Relaxed structures from a DFT study of these cases:
- Ta in place of one W atom in the top plane of the W(110) surface
- Ta in place of one W atom 2.2 Å below the W(110) surface
- Ta in place of one W atom 4.4 Å below the W(110) surface

They can include metastable forms, forms that only their symmetry keeps from distorting, and reference structures, such as a clean host or a free molecule. Many lattices were held, and may come from another functional. Learned potentials proposed many of the starting structures, and made any amorphous part.

A slab (1 Ta and 47 W atoms), relaxed in rev-vdW-DF2 with the first 16 atoms held:
48
Lattice="7.7703 0 0 -2.5901 7.3259 0 0 0 24.7" pbc="T T F"
W 0 0 5.5
W 2.59 0.916 5.5
W 5.18 1.831 5.5
W 0 2.747 5.5
W 2.59 3.663 5.5
W 5.18 4.579 5.5
W 0 5.494 5.5
W 2.59 6.41 5.5
W 3.885 0 7.743
W 6.475 0.916 7.743
W 1.295 1.831 7.743
W 3.885 2.747 7.743
W -1.295 3.663 7.743
W 1.295 4.579 7.743
W 3.885 5.494 7.743
W -1.295 6.41 7.743
W 0 0 9.989
W 2.59 0.916 9.99
W 5.18 1.831 9.986
W 0 2.747 9.992
W 2.59 3.663 9.986
W 5.18 4.579 9.99
W 0 5.495 9.989
W 2.59 6.41 9.992
W 3.886 0.001 12.226
W 6.478 0.914 12.23
W 1.296 1.832 12.226
W 3.885 2.747 12.23
W 6.474 3.662 12.226
W 1.293 4.58 12.23
W 3.885 5.493 12.226
W -1.295 6.41 12.226
W 7.768 0.002 14.477
W 2.585 0.908 14.489
W 5.177 1.834 14.47
W 0 2.747 14.477
W 2.594 3.661 14.47
W 5.185 4.586 14.488
W 0.003 5.493 14.476
W 2.59 6.41 14.477
W 3.912 0.013 16.641
W 6.482 0.911 16.642
W 1.297 1.862 16.641
W 3.885 2.747 16.649
W 6.472 3.633 16.641
W 1.288 4.584 16.642
W 3.857 5.482 16.641
Ta -1.296 6.411 16.761

A slab (1 Ta and 47 W atoms), relaxed in rev-vdW-DF2 with the first 16 atoms held:
48
Lattice="7.7703 0 0 -2.5901 7.3259 0 0 0 24.7" pbc="T T F"
W 0 0 5.5
W 2.59 0.916 5.5
W 5.18 1.831 5.5
W 0 2.747 5.5
W 2.59 3.663 5.5
W 5.18 4.579 5.5
W 0 5.494 5.5
W 2.59 6.41 5.5
W 3.885 0 7.743
W 6.475 0.916 7.743
W 1.295 1.831 7.743
W 3.885 2.747 7.743
W -1.295 3.663 7.743
W 1.295 4.579 7.743
W 3.885 5.494 7.743
W -1.295 6.41 7.743
W 0 0.001 9.989
W 2.59 0.916 9.987
W 5.18 1.83 9.989
W 0 2.747 9.992
W 2.589 3.662 9.989
W 5.18 4.579 9.988
W 0.001 5.495 9.989
W 2.59 6.41 9.992
W 3.883 0.001 12.227
W 6.475 0.915 12.229
W 1.297 1.83 12.227
W 3.882 2.743 12.227
W -1.289 3.658 12.22
W 1.295 4.578 12.229
W 3.879 5.499 12.22
W -1.292 6.414 12.227
W 0.003 0.014 14.485
W 2.59 0.915 14.487
W 5.178 1.817 14.485
W 0.005 2.743 14.489
W 2.577 3.655 14.485
Ta 5.18 4.578 14.48
W 0.013 5.501 14.485
W 2.585 6.413 14.489
W 3.882 0.001 16.665
W 6.475 0.915 16.655
W 1.298 1.829 16.665
W 3.886 2.747 16.653
W -1.279 3.651 16.675
W 1.295 4.578 16.655
W 3.869 5.505 16.675
W -1.295 6.409 16.653

A slab (1 Ta and 47 W atoms), relaxed in rev-vdW-DF2 with the first 16 atoms held:
48
Lattice="7.7703 0 0 -2.5901 7.3259 0 0 0 24.7" pbc="T T F"
W 0 0 5.5
W 2.59 0.916 5.5
W 5.18 1.831 5.5
W 0 2.747 5.5
W 2.59 3.663 5.5
W 5.18 4.579 5.5
W 0 5.494 5.5
W 2.59 6.41 5.5
W 3.885 0 7.743
W 6.475 0.916 7.743
W 1.295 1.831 7.743
W 3.885 2.747 7.743
W -1.295 3.663 7.743
W 1.295 4.579 7.743
W 3.885 5.494 7.743
W -1.295 6.41 7.743
W 7.762 0.006 9.98
W 2.591 0.917 9.992
W 5.178 1.833 9.988
W 0 2.747 9.991
W 2.593 3.661 9.988
W 5.18 4.578 9.992
W 0.008 5.489 9.98
W 2.59 6.41 9.991
W 3.899 0.007 12.233
W 6.471 0.918 12.234
W 1.297 1.846 12.233
W 3.885 2.747 12.234
W 6.473 3.648 12.233
W 1.299 4.576 12.234
W 3.872 5.487 12.233
Ta -1.295 6.41 12.233
W 7.764 0.004 14.501
W 2.592 0.918 14.491
W 5.178 1.833 14.493
W 0 2.747 14.492
W 2.592 3.661 14.493
W 5.178 4.576 14.491
W 0.007 5.49 14.501
W 2.59 6.41 14.492
W 3.886 0 16.66
W 6.478 0.914 16.655
W 1.296 1.832 16.66
W 3.886 2.747 16.659
W -1.295 3.662 16.66
W 1.293 4.58 16.655
W 3.885 5.494 16.66
W -1.295 6.41 16.661
